Relaxed crystal structures

Sc4Ni2Tl5 (P2/m), relaxed in r2SCAN:
{"group": "P2/m", "cell": {"a": 7.596, "b": 3.332, "c": 9.2, "beta": 94.25}, "sites": [["Sc", "2m", 0.3027, 0, 0.5665], ["Sc", "2m", 0.3079, 0, 0.1624], ["Ni", "2n", 0.425, 0.5, 0.3713], ["Tl", "1b", 0, 0.5, 0], ["Tl", "2n", 0.0456, 0.5, 0.3387], ["Tl", "2n", 0.3568, 0.5, 0.8604]]}

TlScTe2 (R-3m), relaxed in r2SCAN:
{"group": "R-3m", "cell": {"a": 4.262, "c": 24.317}, "sites": [["Tl", "3a", 0, 0, 0], ["Sc", "3b", 0, 0, 0.5], ["Te", "6c", 0, 0, 0.2341]]}

TlTiTe2 (P-3m1), relaxed in r2SCAN:
{"group": "P-3m1", "cell": {"a": 3.991, "c": 8.505}, "sites": [["Ti", "1a", 0, 0, 0], ["Tl", "1b", 0, 0, 0.5], ["Te", "2d", "1/3", "2/3", 0.1919]]}

Tl2ScTiTe4 (P2/m), relaxed in r2SCAN:
{"group": "P2/m", "cell": {"a": 7.186, "b": 4.175, "c": 8.312, "beta": 90.29}, "sites": [["Ti", "1a", 0, 0, 0], ["Sc", "1e", 0.5, 0.5, 0], ["Tl", "1c", 0, 0, 0.5], ["Tl", "1h", 0.5, 0.5, 0.5], ["Te", "2m", 0.3277, 0, 0.198], ["Te", "2n", 0.8419, 0.5, 0.1946]]}

ScCo2Tl (Pmma), relaxed in PBEsol:
{"group": "Pmma", "cell": {"a": 4.826, "b": 3.902, "c": 6.899}, "sites": [["Co", "2a", 0, 0, 0], ["Co", "2f", 0.25, 0.5, 0.0883], ["Sc", "2f", 0.25, 0.5, 0.7341], ["Tl", "2e", 0.25, 0, 0.3627]]}

LuCo2Tl (Pmma), relaxed in r2SCAN:
{"group": "Pmma", "cell": {"a": 4.954, "b": 3.967, "c": 7.255}, "sites": [["Co", "2a", 0, 0, 0], ["Co", "2f", 0.25, 0.5, 0.0824], ["Lu", "2f", 0.25, 0.5, 0.7161], ["Tl", "2e", 0.25, 0, 0.36]]}

LuCo2Tl (Pmma), relaxed in PBEsol:
{"group": "Pmma", "cell": {"a": 4.929, "b": 3.902, "c": 7.075}, "sites": [["Co", "2a", 0, 0, 0], ["Co", "2f", 0.25, 0.5, 0.0897], ["Lu", "2f", 0.25, 0.5, 0.7275], ["Tl", "2e", 0.25, 0, 0.3579]]}

ThCo2Tl (Pmma), relaxed in r2SCAN:
{"group": "Pmma", "cell": {"a": 5.274, "b": 3.973, "c": 7.582}, "sites": [["Co", "2a", 0, 0, 0], ["Co", "2f", 0.25, 0.5, 0.068], ["Th", "2f", 0.25, 0.5, 0.724], ["Tl", "2e", 0.25, 0, 0.3449]]}

Lu4Co4Tl3Ga (Pmm2), relaxed in PBEsol:
{"group": "Pmm2", "cell": {"a": 4.927, "b": 3.894, "c": 11.844}, "sites": [["Co", "2e", 0.2469, 0, 0], ["Co", "1b", 0, 0.5, 0.0708], ["Co", "1d", 0.5, 0.5, 0.9448], ["Ga", "1a", 0, 0, 0.1881], ["Lu", "1d", 0.5, 0.5, 0.1604], ["Tl", "1c", 0.5, 0, 0.3787], ["Lu", "1b", 0, 0.5, 0.3728], ["Tl", "1a", 0, 0, 0.5979], ["Lu", "1d", 0.5, 0.5, 0.5914], ["Tl", "1c", 0.5, 0, 0.7894], ["Lu", "1b", 0, 0.5, 0.844]]}

Lu3Co4Tl3 (Cmmm), relaxed in r2SCAN:
{"group": "Cmmm", "cell": {"a": 4.984, "b": 19.681, "c": 3.983}, "sites": [["Co", "4e", 0.25, 0.25, 0], ["Co", "4j", 0, 0.2789, 0.5], ["Lu", "4j", 0, 0.1437, 0.5], ["Lu", "2c", 0.5, 0, 0.5], ["Tl", "4i", 0, 0.3799, 0], ["Tl", "2a", 0, 0, 0]]}

Lu2Co3NiTl2 (Pmm2), relaxed in r2SCAN:
{"group": "Pmm2", "cell": {"a": 4.953, "b": 3.965, "c": 7.22}, "sites": [["Co", "2e", 0.2517, 0, 0], ["Ni", "1b", 0, 0.5, 0.0961], ["Co", "1d", 0.5, 0.5, 0.9149], ["Tl", "1a", 0, 0, 0.3614], ["Lu", "1d", 0.5, 0.5, 0.2784], ["Tl", "1c", 0.5, 0, 0.6374], ["Lu", "1b", 0, 0.5, 0.7243]]}
